Relaxed structures from a DFT study of interstitial Cu at the double Shockley stacking fault (6,2) on (0001) in SiC (P63mc); 4H polytype

They can include metastable forms, forms that only their symmetry keeps from distorting, and reference structures, such as a clean host or a free molecule. Many lattices were held, and may come from another functional. Learned potentials proposed many of the starting structures, and made any amorphous part.

A periodic cell with the fault and a point defect at one site (144 C, 1 Cu and 144 Si atoms, charge +1), relaxed in r2SCAN:
289
Lattice="9.2277 -5.3276 0 0 10.6552 0 -1.538 0.8879 30.1994" pbc="T T T"
Si 4.614 -2.664 0.002
Si 7.69 -2.664 0.002
Si 0 -0.001 0.002
Si 3.076 -0.001 0.002
Si 6.152 -0.001 0.002
Si 1.538 2.663 0.002
Si 4.614 2.663 0.002
Si 7.69 2.663 0.002
Si 0 5.327 0.002
Si 3.076 5.327 0.002
Si 6.152 5.327 0.002
Si 1.538 7.991 0.002
C 4.614 -2.665 1.89
C 7.69 -2.664 1.89
C 0 -0.001 1.891
C 3.076 -0.001 1.891
C 6.152 -0.001 1.891
C 1.538 2.663 1.891
C 4.614 2.663 1.891
C 7.69 2.663 1.89
C 0 5.327 1.89
C 3.076 5.327 1.891
C 6.152 5.327 1.89
C 1.538 7.99 1.89
Si 7.69 -4.44 2.515
Si 6.152 -1.777 2.515
Si 1.538 0.887 2.515
Si 4.614 0.887 2.515
Si 7.69 0.888 2.515
Si -0.001 3.552 2.515
Si 3.076 3.551 2.515
Si 6.153 3.552 2.515
Si 1.538 6.215 2.515
Si 4.614 6.215 2.515
Si 0.001 8.879 2.515
Si 3.076 8.878 2.515
C 7.69 -4.439 4.411
C 6.15 -1.776 4.411
C 1.537 0.888 4.412
C 4.614 0.887 4.412
C 7.689 0.889 4.411
C -0.003 3.553 4.41
C 3.076 3.552 4.412
C 6.154 3.553 4.411
C 1.537 6.214 4.411
C 4.614 6.214 4.411
C 0.001 8.879 4.411
C 3.076 8.876 4.411
Si 7.687 -2.663 5.027
Si 3.075 -0.004 5.023
Si 6.152 -0.001 5.025
Si 1.534 2.665 5.023
Si 4.616 2.665 5.023
Si 7.691 2.665 5.027
Si -0.002 5.329 5.027
Si 3.075 5.329 5.025
Si 6.153 5.328 5.027
Si 1.537 7.989 5.027
Si 4.613 7.989 5.027
Si -0.002 10.654 5.025
C 7.685 -2.662 6.919
C 3.075 -0.005 6.916
C 6.153 -0.001 6.918
C 1.532 2.667 6.916
C 4.617 2.667 6.916
C 7.691 2.665 6.92
C -0.004 5.33 6.919
C 3.074 5.331 6.918
C 6.153 5.33 6.92
C 1.536 7.988 6.92
C 4.613 7.989 6.92
C -0.004 10.654 6.918
Si 6.151 -3.552 7.548
Si 4.62 -0.893 7.534
Si 7.69 -0.889 7.548
Si -0.01 1.773 7.534
Si 3.075 1.776 7.51
Si 6.159 1.773 7.534
Si 1.535 4.449 7.534
Si 4.614 4.449 7.534
Si 7.687 4.439 7.548
Si -0.001 7.104 7.548
Si 3.075 7.105 7.548
Si 1.529 9.762 7.534
C 6.15 -3.551 9.449
C 4.632 -0.907 9.435
C 7.689 -0.888 9.45
C -0.027 1.769 9.436
C 3.075 1.776 9.375
C 6.177 1.769 9.435
C 7.688 4.44 9.45
C 1.53 4.466 9.436
C 4.619 4.466 9.436
C -0.001 7.104 9.449
C 3.075 7.104 9.45
C 1.517 9.749 9.436
Si 3.075 -0.095 10.004
Si 1.454 2.712 10.004
Si 4.695 2.711 10.004
Si 7.674 -2.66 10.078
Si 6.156 -0.003 10.073
Si 7.703 2.668 10.078
Si -0.012 5.338 10.078
Si 3.075 5.334 10.074
Si 6.161 5.339 10.078
Si 1.532 7.978 10.078
Si 4.617 7.978 10.078
Si -0.006 10.653 10.074
Cu 3.074 1.777 11.352
C 7.683 -2.664 11.969
C 3.075 -0.077 11.995
C 6.176 -0.014 11.965
C 1.47 2.703 11.995
C 4.68 2.703 11.995
C 7.694 2.663 11.969
C -0.003 5.333 11.969
C 6.153 5.333 11.969
C 3.075 5.357 11.965
C 1.533 7.987 11.969
C 4.616 7.987 11.969
C -0.026 10.641 11.965
Si 7.678 -4.434 12.605
Si 6.151 -1.788 12.605
Si 7.7 0.894 12.605
Si -0.033 3.571 12.617
Si 6.183 3.571 12.616
Si 1.527 6.222 12.605
Si 4.623 6.223 12.605
Si 3.075 8.842 12.616
Si -0.002 8.867 12.605
Si 1.452 0.839 12.673
Si 4.698 0.839 12.672
Si 3.075 3.651 12.673
C 7.69 -4.438 14.49
C 6.15 -1.776 14.49
C 1.531 0.884 14.52
C 4.62 0.884 14.52
C 7.689 0.89 14.49
C -0.008 3.556 14.497
C 3.076 3.56 14.52
C 6.159 3.556 14.497
C 1.536 6.214 14.49
C 4.615 6.215 14.49
C 0.001 8.879 14.49
C 3.075 8.871 14.497
Si 6.151 -3.552 15.126
Si 4.613 -0.901 15.137
Si 7.684 -0.885 15.129
Si -0.012 1.783 15.137
Si 3.075 1.776 15.133
Si 6.163 1.783 15.137
Si 1.526 4.446 15.137
Si 4.625 4.446 15.137
Si 7.695 4.443 15.129
Si 0 7.104 15.126
Si 3.075 7.097 15.129
Si 1.538 9.754 15.137
C 6.153 -3.552 17.007
C 4.614 -0.891 17.012
C 7.688 -0.887 17.009
C -0.002 1.777 17.013
C 3.077 1.775 17.009
C 6.155 1.777 17.013
C 1.536 4.441 17.013
C 4.618 4.441 17.013
C 7.693 4.441 17.009
C 0.001 7.103 17.007
C 3.077 7.1 17.009
C 1.539 9.764 17.012
Si 7.688 -2.662 17.642
Si 0.001 0 17.643
Si 3.077 -0.002 17.642
Si 6.152 0 17.643
Si 1.538 2.664 17.642
Si 4.616 2.664 17.642
Si 7.693 2.665 17.642
Si -0.002 5.329 17.642
Si 3.077 5.327 17.643
Si 6.155 5.329 17.642
Si 1.539 7.988 17.642
Si 4.614 7.988 17.642
C 4.615 -2.665 19.521
C 7.69 -2.663 19.522
C 0.002 0 19.522
C 3.077 0 19.521
C 6.152 0 19.522
C 1.539 2.664 19.521
C 4.615 2.664 19.521
C 7.692 2.664 19.522
C 0 5.328 19.522
C 3.077 5.327 19.522
C 6.154 5.328 19.522
C 1.539 7.99 19.521
Si 7.691 -4.439 20.151
Si 3.077 -1.777 20.15
Si 6.152 -1.776 20.151
Si 1.539 0.888 20.151
Si 4.615 0.888 20.151
Si 7.69 0.888 20.151
Si 0 3.552 20.15
Si 3.077 3.551 20.151
Si 6.153 3.552 20.151
Si 1.539 6.215 20.151
Si 4.615 6.215 20.151
Si 0.002 8.879 20.151
C 7.69 -4.439 22.032
C 3.076 -1.776 22.031
C 6.152 -1.775 22.032
C 1.538 0.888 22.032
C 4.614 0.888 22.032
C 7.69 0.888 22.032
C 0 3.552 22.031
C 3.076 3.552 22.032
C 6.152 3.552 22.031
C 1.538 6.216 22.032
C 4.614 6.216 22.032
C 0 8.88 22.032
Si 6.152 -3.551 22.664
Si 1.538 -0.888 22.664
Si 4.614 -0.888 22.664
Si 7.69 -0.888 22.664
Si 0 1.776 22.664
Si 3.076 1.776 22.664
Si 6.152 1.776 22.664
Si 1.538 4.44 22.664
Si 4.614 4.44 22.664
Si 7.69 4.44 22.664
Si 0 7.104 22.664
Si 3.076 7.104 22.664
C 6.152 -3.552 24.553
C 1.538 -0.888 24.553
C 4.614 -0.888 24.553
C 7.69 -0.888 24.553
C 0 1.776 24.553
C 3.076 1.776 24.553
C 6.152 1.776 24.553
C 1.538 4.44 24.553
C 4.614 4.44 24.553
C 7.69 4.44 24.553
C 0 7.104 24.553
C 3.076 7.104 24.553
Si 7.69 -4.44 25.176
Si 3.076 -1.776 25.176
Si 6.152 -1.776 25.176
Si 1.538 0.888 25.176
Si 4.614 0.888 25.176
Si 7.69 0.888 25.176
Si 0 3.552 25.176
Si 3.076 3.552 25.176
Si 6.152 3.552 25.176
Si 1.538 6.216 25.176
Si 4.614 6.216 25.176
Si 0 8.879 25.176
C 7.69 -4.44 27.061
C 3.076 -1.776 27.061
C 6.152 -1.776 27.061
C 1.538 0.888 27.061
C 4.614 0.888 27.061
C 7.69 0.888 27.061
C 0 3.552 27.061
C 3.076 3.552 27.061
C 6.152 3.552 27.061
C 1.538 6.215 27.061
C 4.614 6.215 27.061
C 0 8.879 27.061
Si 4.614 -2.664 27.689
Si 7.69 -2.664 27.69
Si 0 0 27.69
Si 3.076 0 27.69
Si 6.152 0 27.69
Si 1.538 2.664 27.69
Si 4.614 2.664 27.69
Si 7.69 2.664 27.69
Si 0 5.327 27.69
Si 3.076 5.327 27.69
Si 6.152 5.327 27.69
Si 1.538 7.991 27.69
C 4.614 -2.664 29.582
C 7.69 -2.664 29.582
C 0 -0.001 29.582
C 3.076 -0.001 29.582
C 6.152 -0.001 29.582
C 1.538 2.663 29.583
C 4.614 2.663 29.582
C 7.69 2.663 29.582
C 0 5.327 29.582
C 3.076 5.327 29.582
C 6.152 5.327 29.582
C 1.538 7.991 29.582

A periodic cell with the fault and a point defect at one site (144 C, 1 Cu and 144 Si atoms, charge +1), relaxed in r2SCAN:
289
Lattice="9.2277 -5.3276 0 0 10.6552 0 -1.538 0.8879 30.1994" pbc="T T T"
Si 4.615 -2.665 0.018
Si 7.691 -2.665 0.018
Si 0.001 -0.001 0.018
Si 3.077 -0.001 0.018
Si 6.153 -0.001 0.019
Si 1.539 2.663 0.018
Si 4.615 2.663 0.018
Si 7.691 2.663 0.019
Si 0.001 5.326 0.018
Si 3.077 5.326 0.019
Si 6.153 5.326 0.018
Si 1.539 7.99 0.018
C 4.614 -2.665 1.9
C 7.69 -2.665 1.9
C 0 -0.001 1.9
C 3.076 -0.001 1.9
C 6.152 -0.001 1.9
C 1.538 2.662 1.9
C 4.614 2.662 1.9
C 7.69 2.663 1.9
C 0 5.326 1.9
C 3.076 5.326 1.9
C 6.152 5.326 1.9
C 1.538 7.99 1.9
Si 3.076 -1.777 2.531
Si 6.152 -1.777 2.531
Si 1.539 0.887 2.531
Si 4.614 0.887 2.531
Si 7.69 0.887 2.531
Si 0.001 3.55 2.531
Si 3.076 3.55 2.531
Si 6.152 3.55 2.531
Si 1.538 6.214 2.531
Si 4.614 6.214 2.531
Si 7.69 6.214 2.531
Si 0 8.878 2.531
C 6.152 -1.777 4.421
C 1.538 0.887 4.421
C 4.614 0.887 4.421
C 7.69 0.887 4.421
C 0 3.551 4.421
C 3.076 3.55 4.421
C 6.151 3.55 4.421
C 1.538 6.214 4.421
C 4.614 6.214 4.421
C 7.69 6.214 4.421
C 0 8.878 4.421
C 3.076 8.878 4.421
Si 7.69 -2.665 5.042
Si 3.076 -0.001 5.042
Si 6.152 -0.001 5.042
Si 1.538 2.663 5.042
Si 4.614 2.662 5.042
Si 7.689 2.663 5.042
Si 0 5.327 5.042
Si 3.076 5.327 5.042
Si 6.151 5.326 5.042
Si 1.538 7.99 5.042
Si 4.614 7.99 5.042
Si 0 10.654 5.042
C 7.689 -2.664 6.928
C 3.075 -0.001 6.928
C 6.151 0 6.928
C 1.537 2.663 6.928
C 4.613 2.663 6.928
C 7.688 2.663 6.928
C -0.001 5.327 6.928
C 3.075 5.327 6.928
C 6.15 5.327 6.928
C 1.537 7.991 6.928
C 4.613 7.991 6.928
C -0.001 10.655 6.928
Si 1.537 -0.888 7.554
Si 4.613 -0.889 7.554
Si 7.689 -0.888 7.554
Si -0.001 1.775 7.554
Si 3.075 1.775 7.554
Si 6.151 1.775 7.555
Si 1.537 4.439 7.554
Si 4.612 4.439 7.554
Si 7.689 4.439 7.554
Si -0.001 7.104 7.554
Si 3.075 7.103 7.555
Si 6.151 7.103 7.554
C 6.151 -3.552 9.448
C 1.538 -0.887 9.448
C 4.614 -0.888 9.448
C 7.689 -0.887 9.448
C -0.001 1.776 9.449
C 3.075 1.776 9.448
C 6.151 1.776 9.449
C 1.537 4.44 9.448
C 4.612 4.439 9.448
C 7.689 4.44 9.448
C -0.001 7.105 9.448
C 3.075 7.104 9.449
Si 4.614 -2.664 10.066
Si 7.689 -2.663 10.065
Si 0 0 10.065
Si 3.077 -0.001 10.065
Si 6.152 0 10.066
Si 1.538 2.664 10.065
Si 4.613 2.664 10.066
Si 7.689 2.665 10.066
Si -0.001 5.329 10.065
Si 3.075 5.328 10.066
Si 6.15 5.327 10.065
Si 1.537 7.992 10.066
C 4.615 -2.665 11.958
C 7.69 -2.664 11.957
C 0 0 11.957
C 3.079 -0.002 11.955
C 6.153 0 11.958
C 1.538 2.664 11.957
C 4.613 2.663 11.958
C 7.689 2.666 11.958
C 0 5.331 11.956
C 3.074 5.327 11.958
C 6.149 5.326 11.956
C 1.538 7.993 11.958
Si 3.078 -1.777 12.576
Si 6.152 -1.776 12.577
Si 1.542 0.886 12.57
Si 4.616 0.886 12.576
Si 7.69 0.891 12.576
Si 0 3.555 12.57
Si 3.076 3.552 12.576
Si 6.149 3.551 12.576
Si 1.538 6.218 12.576
Si 4.612 6.214 12.576
Si 7.687 6.214 12.57
Si 0 8.88 12.577
C 3.082 -1.778 14.469
C 6.154 -1.776 14.473
C 1.544 0.885 14.463
C 4.619 0.885 14.469
C 7.691 0.894 14.469
C 6.148 3.55 14.47
C 0.001 3.558 14.463
C 3.076 3.551 14.473
C 1.538 6.222 14.47
C 4.611 6.213 14.47
C 7.686 6.213 14.463
C 0.001 8.881 14.473
Si 1.546 -0.892 15.08
Si 4.616 -0.889 15.094
Si 7.691 -0.879 15.08
Si 0.001 1.776 15.052
Si 3.085 1.772 15.079
Si 6.153 1.776 15.093
Si 1.539 4.449 15.08
Si 4.613 4.439 15.094
Si 7.683 4.435 15.08
Si 0.001 7.106 15.095
Si 3.077 7.104 15.093
Si 6.145 7.1 15.08
C 0.002 1.776 16.907
C 4.616 -0.888 16.992
C 7.685 -0.86 16.977
C 3.104 1.768 16.977
C 6.154 1.776 16.989
C 4.615 4.44 16.992
C 7.671 4.421 16.977
C 1.545 4.467 16.977
C 0.001 7.104 16.992
C 3.077 7.104 16.989
C 6.126 7.096 16.977
C 1.56 9.748 16.977
Si 7.606 -2.614 17.546
Si 1.624 2.713 17.546
Si 0.002 10.558 17.546
Si 3.083 -0.003 17.618
Si 6.143 0.012 17.622
Si 4.63 2.667 17.621
Si 7.687 2.65 17.621
Si 0.001 5.334 17.618
Si 3.087 5.339 17.621
Si 6.148 5.325 17.618
Si 1.544 7.977 17.621
Si 4.6 7.995 17.621
Cu 0 1.776 18.872
C 7.627 -2.626 19.542
C 3.101 -0.014 19.51
C 6.151 0.006 19.512
C 1.603 2.701 19.541
C 4.621 2.663 19.512
C 7.687 2.66 19.512
C 3.079 5.333 19.512
C 6.129 5.314 19.51
C 0.001 5.355 19.51
C 1.543 7.987 19.512
C 4.609 7.991 19.512
C 0.002 10.582 19.542
Si 4.625 0.894 20.148
Si 7.681 0.895 20.148
Si 6.152 3.541 20.148
Si 1.549 6.222 20.148
Si 4.604 6.221 20.148
Si 3.077 8.868 20.148
Si 6.121 -1.757 20.159
Si 1.622 0.84 20.216
Si 0 3.648 20.216
Si 3.108 3.57 20.159
Si 7.608 6.168 20.216
Si 0.001 8.844 20.159
C 3.075 -1.776 22.032
C 6.145 -1.771 22.038
C 4.614 0.89 22.032
C 7.689 0.887 22.032
C 3.084 3.556 22.038
C 6.154 3.552 22.032
C 1.54 6.215 22.032
C 4.615 6.218 22.032
C 0.001 8.872 22.038
C 1.545 0.885 22.062
C 0.001 3.56 22.062
C 7.684 6.212 22.062
Si 6.141 -3.544 22.684
Si 4.609 -0.884 22.676
Si 7.679 -0.881 22.684
Si 0.001 1.777 22.68
Si 3.088 1.783 22.684
Si 6.152 1.777 22.673
Si 1.551 4.447 22.684
Si 4.62 4.443 22.676
Si 7.691 4.427 22.684
Si 0.001 7.098 22.676
Si 3.077 7.104 22.673
Si 1.538 9.755 22.684
C 6.15 -3.55 24.565
C 4.612 -0.887 24.561
C 7.687 -0.887 24.565
C 0 1.776 24.561
C 3.079 1.778 24.564
C 6.152 1.776 24.559
C 1.541 4.44 24.565
C 4.617 4.441 24.561
C 7.691 4.437 24.564
C 0 7.101 24.561
C 3.076 7.103 24.559
C 1.538 9.764 24.564
Si 6.149 -1.774 25.194
Si 1.54 0.887 25.192
Si 4.615 0.888 25.193
Si 7.689 0.889 25.193
Si 0 3.553 25.192
Si 3.079 3.553 25.194
Si 6.152 3.55 25.193
Si 1.539 6.216 25.193
Si 4.613 6.216 25.193
Si 7.689 6.215 25.192
Si 0.001 8.876 25.194
Si 3.077 8.878 25.193
C 7.691 -4.441 27.069
C 3.077 -1.777 27.071
C 6.152 -1.776 27.072
C 1.539 0.887 27.07
C 4.616 0.887 27.071
C 7.691 0.887 27.071
C 0.001 3.551 27.069
C 3.078 3.551 27.072
C 6.153 3.55 27.071
C 1.539 6.215 27.071
C 4.614 6.215 27.071
C 0.001 8.878 27.072
Si 4.615 -2.665 27.706
Si 7.691 -2.665 27.705
Si 0.001 -0.001 27.705
Si 3.078 -0.001 27.705
Si 6.153 -0.001 27.706
Si 1.539 2.663 27.705
Si 4.615 2.663 27.706
Si 7.691 2.663 27.706
Si 0.001 5.327 27.705
Si 3.077 5.327 27.706
Si 6.153 5.326 27.705
Si 1.539 7.99 27.706
C 4.615 -2.665 29.592
C 7.691 -2.665 29.591
C 0.001 -0.001 29.591
C 3.077 -0.001 29.591
C 6.153 -0.001 29.592
C 1.539 2.663 29.591
C 4.615 2.662 29.592
C 7.691 2.663 29.592
C 0.001 5.326 29.592
C 3.077 5.327 29.592
C 6.153 5.326 29.592
C 1.539 7.99 29.592
